Relaxed structures: P63/mmc LiNbO2(0001) on Fm-3m LiF(100)

8 cells of LiNbO2(0001) on 7 of LiF(100), with [2-1-10] along [011]; the film is strained by −2.2% and −3.2% in the plane and +1.0% along its normal. The learned potential PET-MAD placed the film on the substrate, for up to three pairs of terminations. DFT then relaxed up to 6 Å on each side of the interface, with the rest of the substrate held and the rest of the film rigid, and the same atoms of each slab alone.

The interface (63 F, 95 Li, 32 Nb and 64 O atoms), relaxed in r2SCAN+rVV10:
254
Lattice="2.8046 0 0 0 19.6325 0 0 0 51.2" pbc="T T F"
F 1.407 1.402 6.523
F 1.407 4.207 6.523
F 1.407 7.011 6.523
F 1.407 9.816 6.523
F 1.407 12.621 6.523
F 1.407 15.425 6.523
F 1.407 18.23 6.523
Li 0.002 2.803 6.606
Li 0.002 5.607 6.606
Li 0.002 8.412 6.606
Li 0.002 11.217 6.606
Li 0.002 14.021 6.606
Li 0.002 16.826 6.606
Li 0.002 19.631 6.606
F 0.003 -0.001 8.55
Li 1.407 1.404 8.539
F 0.003 2.804 8.55
Li 1.407 4.209 8.539
F 0.003 5.609 8.55
Li 1.407 7.013 8.539
F 0.003 8.413 8.55
Li 1.407 9.818 8.539
F 0.003 11.218 8.55
Li 1.407 12.623 8.539
F 0.003 14.023 8.55
Li 1.407 15.427 8.539
F 0.003 16.827 8.55
Li 1.407 18.232 8.539
Li 0 0 10.539
F 1.402 1.402 10.539
Li 0 2.805 10.539
F 1.402 4.207 10.539
Li 0 5.609 10.539
F 1.402 7.012 10.539
Li 0 8.414 10.539
F 1.402 9.816 10.539
Li 0 11.219 10.539
F 1.402 12.621 10.539
Li 0 14.023 10.539
F 1.402 15.425 10.539
Li 0 16.828 10.539
F 1.402 18.23 10.539
F 0 0 12.522
Li 1.402 1.402 12.522
F 0 2.805 12.522
Li 1.402 4.207 12.522
F 0 5.609 12.522
Li 1.402 7.012 12.522
F 0 8.414 12.522
Li 1.402 9.816 12.522
F 0 11.219 12.522
Li 1.402 12.621 12.522
F 0 14.023 12.522
Li 1.402 15.425 12.522
F 0 16.828 12.522
Li 1.402 18.23 12.522
Li 0 0 14.505
F 1.402 1.402 14.505
Li 0 2.805 14.505
F 1.402 4.207 14.505
Li 0 5.609 14.505
F 1.402 7.012 14.505
Li 0 8.414 14.505
F 1.402 9.816 14.505
Li 0 11.219 14.505
F 1.402 12.621 14.505
Li 0 14.023 14.505
F 1.402 15.425 14.505
Li 0 16.828 14.505
F 1.402 18.23 14.505
F 0 0 16.488
Li 1.402 1.402 16.488
F 0 2.805 16.488
Li 1.402 4.207 16.488
F 0 5.609 16.488
Li 1.402 7.012 16.488
F 0 8.414 16.488
Li 1.402 9.816 16.488
F 0 11.219 16.488
Li 1.402 12.621 16.488
F 0 14.023 16.488
Li 1.402 15.425 16.488
F 0 16.828 16.488
Li 1.402 18.23 16.488
Li 0 0.038 18.462
F 1.402 1.412 18.47
Li 0 2.83 18.467
F 1.402 4.212 18.49
Li 2.804 5.623 18.483
F 1.402 7 18.486
Li 2.804 8.435 18.491
F 1.402 9.812 18.468
Li 2.804 11.17 18.483
F 1.402 12.643 18.465
Li 0 14.021 18.453
F 1.402 15.457 18.475
Li 0 16.836 18.456
F 1.402 18.239 18.488
F 2.804 0.053 20.447
F 2.804 11.239 20.431
Li 1.402 12.602 20.391
F 2.804 14.086 20.433
Li 1.402 15.455 20.44
Li 1.402 18.238 20.429
Li 1.402 1.518 20.471
F 2.804 2.811 20.452
Li 1.402 4.131 20.507
F 2.804 5.612 20.503
Li 1.401 7.113 20.464
F 2.804 8.391 20.458
F 2.804 16.854 20.506
Li 1.402 9.731 20.644
Li 2.803 0.016 22.256
Li 2.803 5.578 22.282
Li 2.804 11.328 22.314
F 1.402 12.712 22.35
Li 2.804 13.951 22.318
F 1.401 18.308 22.435
Li 2.804 16.943 22.523
F 1.402 10.069 22.56
F 1.401 15.452 22.571
F 1.401 1.316 22.743
F 1.402 4.239 22.674
F 1.4 6.791 22.87
Li 2.796 2.781 23.491
Li 2.802 7.74 23.916
Li 1.4 5.295 24.268
Li 1.4 10.295 24.293
Li 1.4 0.381 24.364
Li 1.4 15.177 24.379
O 2.802 1.252 25.313
O 1.4 3.701 25.33
O 2.802 6.139 25.276
O 1.399 8.601 25.26
O 2.802 11.052 25.291
O 2.802 15.982 25.33
O 1.399 13.571 25.374
O 1.399 18.47 25.404
Nb 1.4 6.98 26.64
Nb 2.802 9.431 26.643
Nb 1.399 11.908 26.629
Nb 1.399 2.083 26.67
Nb 2.802 4.519 26.67
Nb 2.802 14.351 26.7
Nb 1.399 16.82 26.676
Nb 2.802 19.257 26.716
O 2.802 1.285 28.031
O 1.399 3.721 28.018
O 2.802 6.173 27.994
O 1.399 8.609 27.988
O 2.802 11.064 27.977
O 1.399 13.508 28.027
O 2.802 15.996 28.031
O 1.399 18.442 28.054
Li 1.399 0.448 29.3
Li 2.802 2.894 29.296
Li 1.399 5.358 29.293
Li 2.802 7.815 29.285
Li 1.399 10.281 29.273
Li 2.802 12.722 29.279
Li 1.399 15.183 29.287
Li 2.802 17.619 29.294
O 1.399 2.09 30.564
O 2.802 4.544 30.564
O 1.399 6.998 30.564
O 2.802 9.452 30.564
O 1.399 11.906 30.564
O 2.802 14.361 30.564
O 1.399 16.815 30.564
O 2.802 19.269 30.564
Nb 2.802 1.269 31.907
Nb 1.399 3.723 31.907
Nb 2.802 6.177 31.907
Nb 1.399 8.631 31.907
Nb 2.802 11.085 31.907
Nb 1.399 13.539 31.907
Nb 2.802 15.993 31.907
Nb 1.399 18.447 31.907
O 1.4 2.088 33.25
O 2.802 4.542 33.25
O 1.4 6.997 33.25
O 2.802 9.45 33.25
O 1.4 11.905 33.25
O 2.802 14.359 33.25
O 1.4 16.813 33.25
O 2.802 19.267 33.25
Li 1.401 0.451 34.526
Li 2.803 2.905 34.526
Li 1.401 5.359 34.526
Li 2.803 7.813 34.526
Li 1.401 10.267 34.526
Li 2.803 12.721 34.526
Li 1.401 15.175 34.526
Li 2.803 17.629 34.526
O 0 1.267 35.803
O 1.402 3.721 35.803
O 0 6.175 35.803
O 1.402 8.629 35.803
O 0 11.083 35.803
O 1.402 13.537 35.803
O 0 15.991 35.803
O 1.402 18.446 35.803
Nb 1.402 2.088 37.145
Nb 0 4.542 37.145
Nb 1.402 6.996 37.145
Nb 0 9.45 37.145
Nb 1.402 11.904 37.145
Nb 0 14.358 37.145
Nb 1.402 16.812 37.145
Nb 0 19.266 37.145
O 2.804 1.269 38.486
O 1.401 3.723 38.486
O 2.804 6.177 38.486
O 1.401 8.631 38.486
O 2.804 11.085 38.486
O 1.401 13.539 38.486
O 2.804 15.993 38.486
O 1.401 18.447 38.486
Li 1.404 0.461 39.763
Li 0.004 2.9 39.76
Li 1.404 5.37 39.763
Li 0.004 7.809 39.76
Li 1.404 10.278 39.763
Li 0.004 12.717 39.76
Li 1.404 15.186 39.763
Li 0.004 17.625 39.76
O 1.4 2.078 41.033
O 2.802 4.561 41.003
O 1.4 6.986 41.033
O 2.802 9.469 41.003
O 1.4 11.894 41.033
O 2.802 14.378 41.003
O 1.4 16.802 41.033
O 2.802 19.286 41.003
Nb 1.401 3.734 42.336
Nb 1.401 8.642 42.336
Nb 1.401 13.55 42.336
Nb 1.401 18.458 42.336
Nb 2.803 1.26 42.391
Nb 2.803 6.168 42.391
Nb 2.803 11.076 42.391
Nb 2.803 15.984 42.391
O 1.401 2.112 43.733
O 2.802 4.527 43.667
O 1.401 7.02 43.733
O 2.802 9.435 43.667
O 1.401 11.928 43.733
O 2.802 14.344 43.667
O 1.401 16.836 43.733
O 2.802 19.252 43.667
Li 2.804 2.956 44.589
Li 2.804 7.864 44.589
Li 2.804 12.773 44.589
Li 2.804 17.681 44.589

The strained slab of P63/mmc LiNbO2(0001) alone (32 Li, 32 Nb and 64 O atoms), relaxed in r2SCAN+rVV10:
128
Lattice="2.8046 0 0 0 19.6325 0 0 0 33.6" pbc="T T F"
Li 1.392 0.45 6.687
Li 1.392 5.358 6.687
Li 1.392 10.266 6.687
Li 1.392 15.174 6.687
O 2.795 1.27 7.576
O 1.392 3.779 7.645
O 2.795 6.178 7.576
O 1.392 8.687 7.645
O 2.795 11.086 7.576
O 1.392 13.595 7.645
O 2.795 15.994 7.576
O 1.392 18.503 7.645
Nb 1.392 2.129 8.927
Nb 1.392 7.037 8.927
Nb 1.392 11.945 8.927
Nb 1.392 16.854 8.927
Nb 2.795 4.568 8.974
Nb 2.794 9.476 8.974
Nb 2.795 14.384 8.974
Nb 2.795 19.292 8.974
O 2.794 1.314 10.286
O 1.392 3.743 10.306
O 2.794 6.222 10.286
O 1.392 8.651 10.306
O 2.795 11.13 10.286
O 1.392 13.559 10.306
O 2.794 16.038 10.286
O 1.392 18.468 10.306
Li 1.392 0.494 11.573
Li 2.794 2.934 11.572
Li 1.392 5.402 11.573
Li 2.793 7.842 11.572
Li 1.39 10.31 11.574
Li 2.794 12.75 11.572
Li 1.392 15.218 11.574
Li 2.793 17.658 11.571
O 1.39 2.127 12.841
O 2.793 4.581 12.841
O 1.39 7.035 12.841
O 2.793 9.489 12.841
O 1.39 11.943 12.841
O 2.793 14.397 12.841
O 1.39 16.851 12.841
O 2.793 19.305 12.841
Nb 2.792 1.305 14.184
Nb 1.39 3.759 14.184
Nb 2.792 6.213 14.184
Nb 1.39 8.667 14.184
Nb 2.792 11.121 14.184
Nb 1.39 13.575 14.184
Nb 2.792 16.029 14.184
Nb 1.39 18.483 14.184
O 1.391 2.125 15.527
O 2.793 4.579 15.527
O 1.391 7.033 15.527
O 2.793 9.487 15.527
O 1.391 11.941 15.527
O 2.793 14.395 15.527
O 1.391 16.849 15.527
O 2.793 19.303 15.527
Li 1.391 0.487 16.803
Li 2.794 2.941 16.803
Li 1.391 5.395 16.803
Li 2.794 7.849 16.803
Li 1.391 10.303 16.803
Li 2.794 12.757 16.803
Li 1.391 15.212 16.803
Li 2.794 17.666 16.803
O 2.795 1.303 18.08
O 1.393 3.757 18.08
O 2.795 6.212 18.08
O 1.393 8.665 18.08
O 2.795 11.12 18.08
O 1.393 13.574 18.08
O 2.795 16.028 18.08
O 1.393 18.482 18.08
Nb 1.393 2.124 19.422
Nb 2.795 4.578 19.422
Nb 1.393 7.032 19.422
Nb 2.795 9.486 19.422
Nb 1.393 11.941 19.422
Nb 2.795 14.395 19.422
Nb 1.393 16.849 19.422
Nb 2.795 19.303 19.422
O 2.795 1.305 20.763
O 1.392 3.759 20.763
O 2.795 6.213 20.763
O 1.392 8.667 20.763
O 2.795 11.122 20.763
O 1.392 13.576 20.763
O 2.795 16.03 20.763
O 1.392 18.484 20.763
Li 1.395 0.498 22.04
Li 2.799 2.937 22.037
Li 1.395 5.406 22.04
Li 2.799 7.845 22.037
Li 1.395 10.314 22.04
Li 2.799 12.753 22.037
Li 1.395 15.222 22.04
Li 2.799 17.661 22.037
O 1.391 2.114 23.31
O 2.793 4.598 23.28
O 1.391 7.022 23.31
O 2.793 9.506 23.28
O 1.391 11.93 23.31
O 2.793 14.414 23.28
O 1.391 16.839 23.31
O 2.793 19.322 23.28
Nb 1.391 3.77 24.613
Nb 1.391 8.678 24.613
Nb 1.391 13.586 24.613
Nb 1.391 18.494 24.613
Nb 2.793 1.296 24.668
Nb 2.793 6.204 24.668
Nb 2.793 11.112 24.668
Nb 2.793 16.02 24.668
O 2.793 4.564 25.944
O 2.793 9.472 25.944
O 2.793 14.38 25.944
O 2.793 19.288 25.944
O 1.392 2.148 26.009
O 1.392 7.056 26.009
O 1.392 11.964 26.009
O 1.392 16.872 26.009
Li 2.795 2.993 26.866
Li 2.795 7.901 26.866
Li 2.795 12.809 26.866
Li 2.795 17.717 26.866
